Relaxed structures: I4/mmm Ca4Bi2O(001) on P3221 SiO2(01-11)

3 cells of Ca4Bi2O(001) on 2 of SiO2(01-11), with [010] along [2-1-10]; the film is strained by +3.2% and −3.4% in the plane and +0.4% along its normal. The learned potential PET-MAD placed the film on the substrate, for up to three pairs of terminations. DFT then relaxed up to 6 Å on each side of the interface, with the rest of the substrate held and the rest of the film rigid, and the same atoms of each slab alone.

The interface (18 Bi, 36 Ca, 81 O and 36 Si atoms), relaxed in r2SCAN+rVV10:
171
Lattice="4.874 0 0 0 13.6808 0 0 0 56" pbc="T T F"
O 3.545 5.478 6.675
O 1.108 12.318 6.675
O 1.809 3.472 7.474
O 4.245 10.313 7.474
Si 2.731 4.816 7.789
Si 0.294 11.656 7.789
O 4.761 1.616 7.939
O 2.324 8.456 7.939
Si 1.31 2.265 8.359
Si 3.747 9.106 8.359
O 2.303 0.99 8.488
O 4.74 7.83 8.488
Si 3.807 0.562 8.644
O 1.646 5.864 8.578
Si 1.37 7.403 8.644
O 4.083 12.705 8.578
O 3.58 4.306 9.147
O 1.143 11.146 9.147
O 1.1 2.708 9.92
O 3.537 9.549 9.92
O 4.152 0.84 10.59
O 1.715 7.68 10.59
Si 3.594 4.703 10.678
Si 1.157 11.543 10.678
O 4.586 5.973 10.962
O 2.149 12.813 10.962
Si 0.173 2.236 11.112
Si 2.61 9.077 11.112
O 2.179 5.136 11.313
O 4.616 11.976 11.313
O 4.017 3.386 11.541
Si 1.16 6.329 11.532
O 1.58 10.226 11.541
Si 3.597 13.17 11.532
O 1.107 1.922 12.367
O 3.544 8.762 12.367
O 1.107 6.646 13.108
O 3.544 13.487 13.108
Si 1.132 2.183 13.963
Si 3.569 9.024 13.963
O 4.112 5.115 14.111
O 1.675 11.955 14.111
O 2.092 3.444 14.283
O 4.529 10.285 14.283
Si 0.173 6.402 14.398
Si 2.61 13.242 14.398
O 4.529 2.519 14.513
O 2.092 9.36 14.513
O 1.675 0.849 14.686
O 4.112 7.689 14.686
Si 3.569 3.78 14.834
Si 1.132 10.621 14.834
O 1.107 6.158 15.689
O 3.544 12.998 15.689
O 3.544 4.042 16.43
O 1.107 10.882 16.43
Si 1.132 6.419 17.284
Si 3.569 13.259 17.284
O 1.675 2.51 17.433
O 4.112 9.351 17.433
O 4.529 0.84 17.605
O 2.092 7.68 17.605
Si 2.61 3.797 17.72
Si 0.173 10.638 17.72
O 4.529 6.755 17.835
O 2.092 13.595 17.835
O 1.675 5.085 18.007
O 4.112 11.925 18.007
Si 1.132 1.176 18.156
Si 3.569 8.016 18.156
O 3.544 3.553 19.011
O 1.107 10.393 19.011
O 1.107 1.437 19.751
O 3.544 8.277 19.751
Si 3.582 3.845 20.594
Si 1.13 10.681 20.6
O 4.086 13.635 20.624
O 4.542 5.119 20.877
O 2.083 11.953 20.88
Si 0.146 1.213 21.014
O 1.732 6.761 20.991
O 2.098 4.152 21.126
Si 2.658 8.084 21.104
O 4.522 11.036 21.133
O 4.137 2.526 21.34
O 1.684 9.354 21.324
Si 3.564 12.316 21.395
Si 1.123 5.37 21.539
O 1.056 0.934 22.319
O 3.625 7.974 22.402
O 3.571 12.718 22.95
O 0.988 5.35 23.137
Si 1.155 1.151 23.903
Si 3.76 8.135 24.006
O 1.95 10.971 23.974
O 2.154 2.356 24.277
Si 2.837 12.303 24.332
O 4.791 9.314 24.403
Si 0.188 5.272 24.54
O 4.608 1.446 24.625
O 4.006 4.042 24.559
O 4.305 6.745 24.65
O 1.677 13.473 24.624
O 2.308 8.451 24.7
Si 1.369 9.84 24.977
Si 3.53 2.593 25.114
O 3.798 12.206 25.551
O 1.16 5.179 25.786
Ca 1.138 7.3 26.542
Ca 0.433 13.198 26.622
Bi 1.366 10.314 27.555
Bi 3.296 1.858 27.747
Ca 0.994 4.165 27.763
Bi 3.492 6.278 28.191
Ca 3.395 8.684 30.138
Ca 0.924 1.76 30.277
O 0.963 4.027 30.317
Ca 3.346 13.145 30.28
Ca 3.393 4.108 30.373
Ca 0.971 6.434 30.372
Ca 0.931 10.89 30.443
O 0.919 13.194 30.541
O 0.937 8.67 30.707
Bi 3.376 1.794 32.59
Bi 3.376 6.354 32.59
Bi 3.376 10.914 32.59
Ca 0.939 4.074 32.962
Ca 0.939 8.634 32.962
Ca 0.939 13.194 32.962
Ca 3.376 1.794 35.824
Ca 3.376 6.354 35.824
Ca 3.376 10.915 35.824
Bi 0.939 4.074 36.197
Bi 0.939 8.634 36.197
Bi 0.939 13.195 36.197
Ca 0.94 1.794 38.526
O 3.377 1.794 38.526
Ca 3.376 4.074 38.526
Ca 0.94 6.354 38.526
O 3.377 6.354 38.526
Ca 3.376 8.634 38.526
Ca 0.94 10.915 38.526
O 3.377 10.914 38.526
Ca 3.376 13.194 38.526
Bi 0.939 4.074 40.856
Bi 0.939 8.634 40.856
Bi 0.939 13.194 40.856
Ca 3.376 1.794 41.227
Ca 3.376 6.354 41.227
Ca 3.376 10.914 41.227
Ca 0.939 4.074 44.09
Ca 0.939 8.634 44.09
Ca 0.939 13.195 44.09
Bi 3.376 1.794 44.462
Bi 3.376 6.354 44.462
Bi 3.376 10.915 44.462
Ca 0.94 1.792 46.776
Ca 3.376 4.073 46.803
Ca 0.94 6.353 46.776
Ca 3.376 8.634 46.803
Ca 0.94 10.913 46.776
Ca 3.376 13.194 46.803
O 0.937 4.072 46.858
O 0.937 8.632 46.858
O 0.937 13.193 46.858
Bi 3.37 1.794 49.182
Bi 3.37 6.354 49.182
Bi 3.37 10.914 49.182
Ca 0.936 4.073 49.324
Ca 0.936 8.634 49.324
Ca 0.936 13.194 49.324

The strained slab of I4/mmm Ca4Bi2O(001) alone (18 Bi, 36 Ca and 9 O atoms), relaxed in r2SCAN+rVV10:
63
Lattice="4.874 0 0 0 13.6808 0 0 0 35.84" pbc="T T F"
Ca 0.948 4.049 7.106
Ca 0.948 8.609 7.106
Ca 0.948 13.169 7.105
Bi 3.385 1.768 7.282
Bi 3.385 6.329 7.283
Bi 3.385 10.889 7.283
O 0.949 4.049 9.583
Ca 3.385 4.049 9.632
O 0.949 8.609 9.584
Ca 3.385 8.609 9.633
O 0.949 13.169 9.582
Ca 3.385 13.169 9.632
Ca 0.948 1.768 9.656
Ca 0.948 6.329 9.656
Ca 0.948 10.889 9.656
Bi 3.386 1.769 11.99
Bi 3.386 6.329 11.99
Bi 3.386 10.89 11.99
Ca 0.949 4.049 12.362
Ca 0.949 8.609 12.362
Ca 0.949 13.17 12.362
Ca 3.386 1.769 15.224
Ca 3.386 6.33 15.224
Ca 3.386 10.89 15.224
Bi 0.949 4.05 15.597
Bi 0.949 8.61 15.597
Bi 0.949 13.17 15.597
Ca 0.95 1.769 17.926
O 3.387 1.769 17.926
Ca 3.386 4.049 17.926
Ca 0.95 6.329 17.926
O 3.387 6.329 17.926
Ca 3.386 8.609 17.926
Ca 0.95 10.89 17.926
O 3.387 10.89 17.926
Ca 3.386 13.169 17.926
Bi 0.949 4.049 20.256
Bi 0.949 8.61 20.256
Bi 0.949 13.17 20.256
Ca 3.386 1.769 20.627
Ca 3.386 6.329 20.627
Ca 3.386 10.889 20.627
Ca 0.949 4.049 23.49
Ca 0.949 8.61 23.49
Ca 0.949 13.17 23.49
Bi 3.386 1.769 23.862
Bi 3.386 6.33 23.862
Bi 3.386 10.89 23.862
Ca 0.95 1.768 26.176
Ca 3.386 4.048 26.203
Ca 0.95 6.328 26.176
Ca 3.386 8.609 26.203
Ca 0.95 10.888 26.176
Ca 3.386 13.169 26.203
O 0.947 4.047 26.258
O 0.947 8.608 26.258
O 0.947 13.168 26.258
Bi 3.38 1.769 28.582
Bi 3.38 6.329 28.582
Bi 3.38 10.889 28.582
Ca 0.946 4.049 28.724
Ca 0.946 8.609 28.724
Ca 0.946 13.169 28.724
